Relaxed structures from a DFT study of Ir(CH2CHCH2) adsorbed on Si-terminated IrSi(011) (axes b < a < c)

They can include metastable forms and reference structures, such as a clean host or a free molecule. Learned potentials proposed many of the starting structures, and made any amorphous part.

A slab (C3H5Ir49Si48), relaxed in rev-vdW-DF2 with the first 48 atoms held:
105
Lattice="13.176 0 0 -5.5698 11.9409 0 0 0 25" pbc="T T F"
Si 6.923 2.416 6
Si -0.296 2.818 6
Si 2.237 5.401 6
Si 8.194 5.803 6
Si -2.449 8.386 6
Si 3.507 8.788 6
Si 6.04 11.371 6
Si -1.179 11.774 6
Ir 0.398 0.6 6.788
Ir 4.62 2.107 6.788
Ir 8.888 3.585 6.788
Ir -0.066 5.092 6.788
Ir 4.201 6.571 6.788
Ir 8.423 8.078 6.788
Ir -0.485 9.556 6.788
Ir 3.737 11.063 6.788
Ir 6.696 0.194 7.05
Ir 10.963 1.672 7.05
Ir 2.009 3.179 7.05
Ir 6.277 4.657 7.05
Ir -2.677 6.164 7.05
Ir 1.59 7.643 7.05
Ir 5.812 9.15 7.05
Ir -3.096 10.628 7.05
Si 2.703 0.961 7.837
Si 8.66 1.364 7.837
Si 11.193 3.947 7.837
Si 3.973 4.349 7.837
Si 6.506 6.932 7.837
Si -0.713 7.334 7.837
Si 1.82 9.917 7.837
Si 7.777 10.319 7.837
Si 12.434 0.724 8.916
Si 5.215 1.126 8.916
Si 7.747 3.709 8.916
Si 0.528 4.111 8.916
Si 3.061 6.694 8.916
Si 9.018 7.096 8.916
Si -1.625 9.68 8.916
Si 4.331 10.082 8.916
Ir 10.131 0.415 9.704
Ir 1.222 1.894 9.704
Ir 5.444 3.401 9.704
Ir 9.712 4.879 9.704
Ir 0.758 6.386 9.704
Ir 5.025 7.864 9.704
Ir -3.929 9.371 9.704
Ir 0.339 10.849 9.704
Ir 7.527 1.512 9.882
Ir -1.383 2.971 9.92
Ir 2.837 4.49 9.911
Ir 7.113 5.957 9.916
Ir -1.845 7.476 9.918
Ir 2.422 8.935 9.909
Ir 6.641 10.463 9.906
Ir -2.267 11.929 9.916
Si 3.508 2.272 10.735
Si -1.177 5.255 10.741
Si 4.822 5.63 10.745
Si 7.318 8.242 10.727
Si 2.655 11.22 10.677
Si -4.563 11.608 10.746
Si 9.506 2.636 10.761
Si 0.128 8.62 10.762
Si 6.125 2.498 11.847
Si 0.093 2.136 11.883
Si 8.589 5.102 11.884
Si 1.446 5.479 11.887
Si 3.891 8.087 11.872
Si -3.235 8.459 11.885
Si -0.81 11.057 11.883
Si 5.23 11.464 11.887
Ir 6.788 0.25 12.374
Ir 5.944 9.235 12.546
Ir 10.973 1.839 12.638
Ir 2.15 3.264 12.582
Ir 6.291 4.819 12.608
Ir -2.541 6.237 12.59
Ir 1.59 7.82 12.599
Ir -3.101 10.798 12.596
Ir 3.282 10.289 12.743
Ir 4.183 1.339 12.793
Ir 8.351 2.842 12.812
Ir -0.5 4.327 12.801
Ir 3.685 5.856 12.805
Ir 7.989 7.308 12.786
Ir -1.008 8.851 12.834
Ir 7.475 11.831 12.808
Si 1.851 1.052 13.415
Si 4.408 3.612 13.413
Si 10.335 4.021 13.43
Si -0.282 6.602 13.423
Si 5.66 7.024 13.406
Si 8.194 9.585 13.407
Si 9.14 0.613 13.538
Si 0.984 9.99 13.533
Ir 1.866 11.764 14.897
C 6.703 0.766 16.649
H 6.685 1.858 16.674
H 3.348 10.099 16.687
C 2.392 10.625 16.677
H 5.743 0.29 16.879
H 1.521 10.002 16.904
C 7.93 0.078 16.959
H 8.851 0.633 17.151

A slab (C3H5Ir49Si48), relaxed in rev-vdW-DF2 with the first 48 atoms held:
105
Lattice="13.176 0 0 -5.5698 11.9409 0 0 0 25" pbc="T T F"
Si 6.923 2.416 6
Si -0.296 2.818 6
Si 2.237 5.401 6
Si 8.194 5.803 6
Si -2.449 8.386 6
Si 3.507 8.788 6
Si 6.04 11.371 6
Si -1.179 11.774 6
Ir 0.398 0.6 6.788
Ir 4.62 2.107 6.788
Ir 8.888 3.585 6.788
Ir -0.066 5.092 6.788
Ir 4.201 6.571 6.788
Ir 8.423 8.078 6.788
Ir -0.485 9.556 6.788
Ir 3.737 11.063 6.788
Ir 6.696 0.194 7.05
Ir 10.963 1.672 7.05
Ir 2.009 3.179 7.05
Ir 6.277 4.657 7.05
Ir -2.677 6.164 7.05
Ir 1.59 7.643 7.05
Ir 5.812 9.15 7.05
Ir -3.096 10.628 7.05
Si 2.703 0.961 7.837
Si 8.66 1.364 7.837
Si 11.193 3.947 7.837
Si 3.973 4.349 7.837
Si 6.506 6.932 7.837
Si -0.713 7.334 7.837
Si 1.82 9.917 7.837
Si 7.777 10.319 7.837
Si 12.434 0.724 8.916
Si 5.215 1.126 8.916
Si 7.747 3.709 8.916
Si 0.528 4.111 8.916
Si 3.061 6.694 8.916
Si 9.018 7.096 8.916
Si -1.625 9.68 8.916
Si 4.331 10.082 8.916
Ir 10.131 0.415 9.704
Ir 1.222 1.894 9.704
Ir 5.444 3.401 9.704
Ir 9.712 4.879 9.704
Ir 0.758 6.386 9.704
Ir 5.025 7.864 9.704
Ir -3.929 9.371 9.704
Ir 0.339 10.849 9.704
Ir 7.544 1.527 9.938
Ir -1.37 2.984 9.915
Ir 2.836 4.489 9.91
Ir 7.107 5.951 9.921
Ir -1.843 7.48 9.924
Ir 2.428 8.947 9.914
Ir 6.642 10.454 9.912
Ir -2.26 11.934 9.918
Si 3.503 2.276 10.746
Si 0.144 8.622 10.749
Si 2.637 11.227 10.739
Si -4.556 11.607 10.747
Si 9.538 2.654 10.751
Si -1.173 5.267 10.755
Si 4.806 5.642 10.751
Si 7.327 8.229 10.771
Si 8.584 5.138 11.807
Si 0.112 2.146 11.878
Si 6.097 2.496 11.856
Si 1.468 5.505 11.887
Si 3.922 8.122 11.885
Si -3.245 8.493 11.877
Si -0.775 11.102 11.883
Si 5.259 11.462 11.883
Ir 6.845 0.277 12.573
Ir 10.968 1.867 12.604
Ir 2.165 3.29 12.595
Ir -2.538 6.287 12.579
Ir 1.613 7.828 12.608
Ir 5.985 9.252 12.591
Ir -3.078 10.819 12.603
Ir 8.293 2.853 12.745
Ir 6.29 4.812 12.656
Ir 4.194 1.352 12.807
Ir -0.48 4.332 12.802
Ir 3.709 5.882 12.828
Ir -0.999 8.864 12.796
Ir 3.327 10.308 12.799
Ir 7.491 11.852 12.808
Ir 8.008 7.348 12.92
Si 9.094 0.654 13.418
Si 1.858 1.077 13.426
Si -0.291 6.619 13.411
Si 5.669 7.055 13.448
Si 0.979 10.023 13.415
Si 4.4 3.626 13.454
Si 8.224 9.633 13.454
Si 10.467 3.979 13.569
Ir 8.624 5.075 14.332
C 7.935 4.117 16.146
C 8.825 6.376 16.081
H 9.675 7.059 16.115
H 8.084 3.041 16.257
H 6.905 4.455 16.294
H 7.85 6.841 16.252
C 9.018 5.006 16.439
H 9.999 4.629 16.735

A slab (C3H5Ir49Si48), relaxed in rev-vdW-DF2 with the first 48 atoms held:
105
Lattice="13.176 0 0 -5.5698 11.9409 0 0 0 25" pbc="T T F"
Si 6.923 2.416 6
Si -0.296 2.818 6
Si 2.237 5.401 6
Si 8.194 5.803 6
Si -2.449 8.386 6
Si 3.507 8.788 6
Si 6.04 11.371 6
Si -1.179 11.774 6
Ir 0.398 0.6 6.788
Ir 4.62 2.107 6.788
Ir 8.888 3.585 6.788
Ir -0.066 5.092 6.788
Ir 4.201 6.571 6.788
Ir 8.423 8.078 6.788
Ir -0.485 9.556 6.788
Ir 3.737 11.063 6.788
Ir 6.696 0.194 7.05
Ir 10.963 1.672 7.05
Ir 2.009 3.179 7.05
Ir 6.277 4.657 7.05
Ir -2.677 6.164 7.05
Ir 1.59 7.643 7.05
Ir 5.812 9.15 7.05
Ir -3.096 10.628 7.05
Si 2.703 0.961 7.837
Si 8.66 1.364 7.837
Si 11.193 3.947 7.837
Si 3.973 4.349 7.837
Si 6.506 6.932 7.837
Si -0.713 7.334 7.837
Si 1.82 9.917 7.837
Si 7.777 10.319 7.837
Si 12.434 0.724 8.916
Si 5.215 1.126 8.916
Si 7.747 3.709 8.916
Si 0.528 4.111 8.916
Si 3.061 6.694 8.916
Si 9.018 7.096 8.916
Si -1.625 9.68 8.916
Si 4.331 10.082 8.916
Ir 10.131 0.415 9.704
Ir 1.222 1.894 9.704
Ir 5.444 3.401 9.704
Ir 9.712 4.879 9.704
Ir 0.758 6.386 9.704
Ir 5.025 7.864 9.704
Ir -3.929 9.371 9.704
Ir 0.339 10.849 9.704
Ir 7.53 1.507 9.93
Ir -1.373 2.978 9.915
Ir 2.839 4.484 9.912
Ir 7.114 5.965 9.918
Ir -1.826 7.499 9.94
Ir 2.434 8.961 9.921
Ir 6.641 10.46 9.911
Ir -2.264 11.926 9.923
Si 9.519 2.651 10.747
Si -1.167 5.258 10.742
Si 4.818 5.636 10.748
Si 7.307 8.247 10.748
Si -4.566 11.614 10.75
Si 3.522 2.263 10.772
Si 0.168 8.629 10.758
Si 2.616 11.244 10.772
Si -0.785 11.112 11.795
Si 0.122 2.154 11.887
Si 6.135 2.52 11.877
Si 8.602 5.132 11.883
Si 1.456 5.489 11.883
Si 3.921 8.118 11.873
Si -3.27 8.465 11.855
Si 5.278 11.482 11.885
Ir 6.822 0.32 12.622
Ir 10.989 1.859 12.61
Ir 2.183 3.286 12.594
Ir 6.3 4.852 12.601
Ir -2.525 6.25 12.58
Ir 1.598 7.832 12.604
Ir 5.972 9.264 12.597
Ir -3.079 10.779 12.653
Ir 8.377 2.89 12.792
Ir -0.476 4.338 12.803
Ir 3.691 5.885 12.81
Ir 8.002 7.324 12.809
Ir -1.076 8.828 12.75
Ir 3.333 10.305 12.808
Ir 7.518 11.853 12.829
Ir 4.213 1.397 12.924
Si 9.087 0.649 13.42
Si 1.87 1.087 13.447
Si 10.352 4.053 13.416
Si -0.277 6.624 13.42
Si 5.666 7.05 13.426
Si 4.426 3.672 13.455
Si 8.209 9.597 13.458
Si 1.182 9.886 13.693
Ir -0.704 11.032 14.263
H 5.473 1.3 16.018
C 5.452 0.212 16.08
H -2.38 9.58 16.059
C -1.408 10.074 16.103
C -1.37 11.497 16.25
H 3.273 0.135 16.266
H -0.595 9.466 16.508
H 0.798 11.687 16.451

A slab (C3H5Ir49Si48), relaxed in rev-vdW-DF2 with the first 48 atoms held:
105
Lattice="13.176 0 0 -5.5698 11.9409 0 0 0 25" pbc="T T F"
Si 6.923 2.416 6
Si -0.296 2.818 6
Si 2.237 5.401 6
Si 8.194 5.803 6
Si -2.449 8.386 6
Si 3.507 8.788 6
Si 6.04 11.371 6
Si -1.179 11.774 6
Ir 0.398 0.6 6.788
Ir 4.62 2.107 6.788
Ir 8.888 3.585 6.788
Ir -0.066 5.092 6.788
Ir 4.201 6.571 6.788
Ir 8.423 8.078 6.788
Ir -0.485 9.556 6.788
Ir 3.737 11.063 6.788
Ir 6.696 0.194 7.05
Ir 10.963 1.672 7.05
Ir 2.009 3.179 7.05
Ir 6.277 4.657 7.05
Ir -2.677 6.164 7.05
Ir 1.59 7.643 7.05
Ir 5.812 9.15 7.05
Ir -3.096 10.628 7.05
Si 2.703 0.961 7.837
Si 8.66 1.364 7.837
Si 11.193 3.947 7.837
Si 3.973 4.349 7.837
Si 6.506 6.932 7.837
Si -0.713 7.334 7.837
Si 1.82 9.917 7.837
Si 7.777 10.319 7.837
Si 12.434 0.724 8.916
Si 5.215 1.126 8.916
Si 7.747 3.709 8.916
Si 0.528 4.111 8.916
Si 3.061 6.694 8.916
Si 9.018 7.096 8.916
Si -1.625 9.68 8.916
Si 4.331 10.082 8.916
Ir 10.131 0.415 9.704
Ir 1.222 1.894 9.704
Ir 5.444 3.401 9.704
Ir 9.712 4.879 9.704
Ir 0.758 6.386 9.704
Ir 5.025 7.864 9.704
Ir -3.929 9.371 9.704
Ir 0.339 10.849 9.704
Ir 3.319 0.002 9.89
Ir 7.52 1.501 9.914
Ir -1.374 2.977 9.906
Ir 2.835 4.482 9.921
Ir 7.113 5.963 9.915
Ir -1.85 7.467 9.915
Ir 2.428 8.947 9.911
Ir 6.631 10.451 9.909
Si 9.502 2.652 10.727
Si -1.17 5.25 10.743
Si 4.819 5.633 10.741
Si 0.132 8.618 10.734
Si 2.622 11.227 10.744
Si -4.564 11.622 10.676
Si 3.499 2.272 10.754
Si 7.317 8.235 10.757
Si 0.126 2.117 11.888
Si 6.127 2.479 11.882
Si 8.588 5.114 11.882
Si 1.451 5.459 11.885
Si 3.904 8.098 11.886
Si -3.265 8.42 11.886
Si -0.774 11.084 11.85
Si 5.236 11.419 11.868
Ir -3.087 10.739 12.396
Ir 10.98 1.825 12.543
Ir 6.835 0.273 12.602
Ir 2.151 3.249 12.635
Ir 6.282 4.811 12.591
Ir -2.527 6.232 12.592
Ir 1.599 7.803 12.581
Ir 5.965 9.213 12.584
Ir 7.487 11.79 12.73
Ir 4.176 1.31 12.8
Ir 8.373 2.864 12.79
Ir -0.491 4.309 12.805
Ir 3.686 5.85 12.799
Ir 7.996 7.295 12.826
Ir -1.003 8.835 12.79
Ir 3.304 10.289 12.803
Si 9.098 0.632 13.406
Si 4.402 3.6 13.423
Si 10.349 4.014 13.408
Si -0.277 6.597 13.413
Si 5.655 7.012 13.427
Si 0.965 9.998 13.412
Si 1.826 1.053 13.511
Si 8.185 9.575 13.543
Ir -3.844 11.051 14.916
C 0.866 0.052 16.692
H 12.973 0.269 16.701
H -2.538 9.344 16.716
C -2.879 10.381 16.68
H 1.518 0.907 16.898
H -2.106 11.123 16.914
C -4.257 10.676 16.979
H 8.203 9.873 17.171
